Relaxed surfaces of Cs3Ag3Bi2 (Cmce)

Miller indices refer to the conventional cell with roughly a = 7.4 Å, b = 22.0 Å, c = 8.4 Å. A slab's termination, or an adsorbate's site, needn't be the most stable one. Unless it was free, the lattice is the bulk crystal's, which may come from another functional.

A (010) slab (6 Ag, 4 Bi and 6 Cs atoms), relaxed in r2SCAN:
16
Lattice="7.3176 0 0 0 8.4684 0 0 0 24.9993" pbc="T T F"
Cs 3.659 0.555 8.271
Cs 0 3.679 8.271
Bi 3.659 4.269 9.732
Bi 0 8.434 9.732
Ag 1.829 6.351 9.913
Ag 5.488 6.351 9.913
Ag 0 0 12.5
Cs 3.659 0 12.5
Cs 0 4.234 12.5
Ag 3.659 4.234 12.5
Ag 1.829 2.117 15.086
Ag 5.488 2.117 15.086
Bi 0 0.035 15.267
Bi 3.659 4.2 15.267
Cs 0 4.789 16.728
Cs 3.659 7.913 16.728

A (041) slab (18 Ag, 12 Bi and 18 Cs atoms), relaxed in r2SCAN with the first 28 atoms held:
48
Lattice="7.3176 0 0 -3.6588 20.1501 0 0 0 33.5871" pbc="T T F"
Cs 0 5.284 12.778
Cs 0 10.087 13.141
Ag -1.829 13.351 13.325
Ag 1.829 13.351 13.325
Ag 0 0 14.5
Cs 3.659 0 14.5
Bi 3.659 5.081 14.506
Bi 0 15.069 14.493
Ag 1.829 6.799 15.674
Ag 5.488 6.799 15.674
Cs 3.659 10.063 15.858
Cs 3.659 14.867 16.221
Cs 0 3.559 16.794
Ag 3.659 3.559 16.794
Bi 0 8.573 16.756
Bi 3.659 18.695 16.831
Cs 0 12.402 17.366
Cs 0 17.205 17.729
Ag 1.829 0.319 17.913
Ag 5.488 0.319 17.913
Bi 3.659 2.037 19.081
Ag 0 7.118 19.087
Cs 3.659 7.118 19.087
Bi 3.659 12.199 19.094
Ag -1.829 13.917 20.262
Ag 1.829 13.917 20.262
Cs 3.659 17.181 20.446
Cs 0 1.834 20.809
Cs 3.658 18.135 8.472
Bi 0 17.997 9.828
Cs -0.001 14.009 10.069
Ag 3.658 13.992 10.925
Ag -1.725 19.74 11.115
Ag 1.724 19.74 11.116
Cs 3.658 2.783 11.255
Bi 0 1.347 12.07
Bi 3.659 11.55 12.175
Ag 0.002 16.763 12.297
Cs 3.66 17.019 12.88
Cs -0.001 10.638 21.093
Bi 0 15.683 21.272
Bi 0 5.625 21.398
Ag 3.658 10.62 21.366
Ag 1.851 7.476 22.339
Ag 5.467 7.476 22.34
Cs 3.66 4.363 22.414
Bi 3.659 9.095 23.662
Cs 0.001 8.665 25.182

A (041) slab (18 Ag, 12 Bi and 18 Cs atoms), relaxed in r2SCAN with the first 28 atoms held:
48
Lattice="7.3176 0 0 -3.6588 20.1501 0 0 0 33.5871" pbc="T T F"
Cs 0 5.284 12.778
Cs 0 10.087 13.141
Ag -1.829 13.351 13.325
Ag 1.829 13.351 13.325
Ag 0 0 14.5
Cs 3.659 0 14.5
Bi 3.659 5.081 14.506
Bi 0 15.069 14.493
Ag 1.829 6.799 15.674
Ag 5.488 6.799 15.674
Cs 3.659 10.063 15.858
Cs 3.659 14.867 16.221
Cs 0 3.559 16.794
Ag 3.659 3.559 16.794
Bi 0 8.573 16.756
Bi 3.659 18.695 16.831
Cs 0 12.402 17.366
Cs 0 17.205 17.729
Ag 1.829 0.319 17.913
Ag 5.488 0.319 17.913
Bi 3.659 2.037 19.081
Ag 0 7.118 19.087
Cs 3.659 7.118 19.087
Bi 3.659 12.199 19.094
Ag -1.829 13.917 20.262
Ag 1.829 13.917 20.262
Cs 3.659 17.181 20.446
Cs 0 1.834 20.809
Cs 3.647 17.921 8.521
Bi -0.012 18.038 9.849
Cs -0.009 13.98 10.093
Ag 3.651 14.02 10.923
Ag -1.8 19.736 11.108
Ag 1.776 19.736 11.108
Cs 3.644 2.755 11.232
Bi -0.012 1.382 12.097
Bi 3.659 11.561 12.164
Ag -0.009 16.761 12.293
Cs 3.648 17.017 12.906
Cs 0 10.63 21.097
Bi 0 15.683 21.269
Bi 0 5.632 21.403
Ag 3.659 10.627 21.37
Ag 1.859 7.475 22.342
Ag 5.458 7.475 22.342
Cs 3.658 4.357 22.406
Bi 3.659 9.101 23.665
Cs 0 8.659 25.184
